Relaxed structures: Cd0.125Mg0.875Te/Hg0.5Mg0.5S0.25Te0.75 on CdTe(001)

Each layer is strained to the substrate's lattice, and an alloy is one quasirandom cell.

A superlattice of the two layers (Cd4Hg10Mg34S5Te43), relaxed in r2SCAN:
96
Lattice="9.232 0 0 0 9.232 0 0 0 37.068" pbc="T T T"
Mg 4.624 0.227 0.755
Mg 4.632 4.392 0.758
Cd 0.013 0.005 0.892
Mg 0.018 4.599 0.875
Te 2.386 0.036 2.429
Te 6.867 0.003 2.419
Te 2.355 4.575 2.39
Te 6.908 4.606 2.381
Mg 2.356 6.912 3.939
Mg 2.309 2.317 4.018
Cd 6.94 2.314 4.042
Mg 6.902 6.91 3.963
Te 0.017 6.923 5.505
Te 0.043 2.31 5.636
Te 4.588 2.312 5.631
Te 4.622 6.92 5.575
Mg 0.008 4.653 7.145
Mg 0.008 9.196 7.141
Mg 4.621 4.631 7.166
Mg 4.622 9.218 7.161
Te 2.31 4.628 8.732
Te 6.935 4.626 8.729
Te 2.309 9.224 8.732
Te 6.936 9.225 8.731
Mg 2.315 2.31 10.291
Mg 6.924 2.311 10.297
Mg 2.319 6.927 10.307
Mg 6.921 6.925 10.311
Te 0.006 2.345 11.864
Te 4.616 2.314 11.886
Te 0.008 6.892 11.866
Te 4.615 6.927 11.891
Cd 0.013 0.003 13.461
Mg 4.604 0.004 13.457
Mg 0.015 4.619 13.48
Mg 4.599 4.621 13.467
Te 6.92 4.665 15.022
Te 6.895 9.204 15.049
Te 2.309 4.63 15.078
Te 2.339 9.225 15.092
Mg 2.32 2.311 16.635
Cd 6.906 2.324 16.617
Mg 2.3 6.928 16.681
Mg 6.928 6.928 16.655
Te 0.015 2.346 18.212
Te 4.628 6.935 18.235
Te 4.591 2.318 18.253
Te 9.215 6.904 18.26
Mg 4.668 0.009 19.799
Mg 4.642 4.63 19.803
Mg 9.199 4.595 19.846
Hg 9.176 0.047 19.875
Te 2.321 4.656 21.343
Te 6.903 4.564 21.426
Te 2.37 9.223 21.384
Te 6.857 0.049 21.532
Mg 2.307 6.931 22.943
Hg 2.385 2.328 22.958
Mg 6.911 6.882 22.963
Mg 6.682 2.361 23.149
Te 9.209 2.32 24.495
S 4.6 2.398 24.479
Te 4.589 6.818 24.477
Te 0.017 6.907 24.499
Hg 4.629 0.114 25.797
Mg 4.402 4.387 25.959
Hg 9.224 0.007 26.118
Hg 0.155 4.593 26.148
Te 6.796 4.655 27.443
Te 2.413 0.041 27.546
S 2.447 4.565 27.47
Te 6.821 9.224 27.587
Hg 2.454 6.775 28.887
Hg 6.792 2.394 29.08
Hg 2.429 2.468 29.066
Mg 6.69 6.877 29.106
Te 9.229 6.835 30.375
S 4.594 2.346 30.538
Te 0.018 2.35 30.499
S 4.648 6.887 30.46
Mg 4.619 9.229 31.504
Mg 4.646 4.625 31.602
Hg 0.021 9.17 32.019
Mg 0.001 4.623 32.067
Te 6.756 0.023 33.346
Te 2.455 4.664 33.344
Te 6.802 4.582 33.387
Te 2.501 9.184 33.35
Hg 2.442 2.309 34.899
Mg 6.849 6.928 34.877
Mg 6.684 2.297 35.003
Mg 2.4 6.918 34.962
Te 9.194 2.322 36.342
Te 9.227 6.895 36.35
S 4.681 2.308 36.474
Te 4.646 6.928 36.556
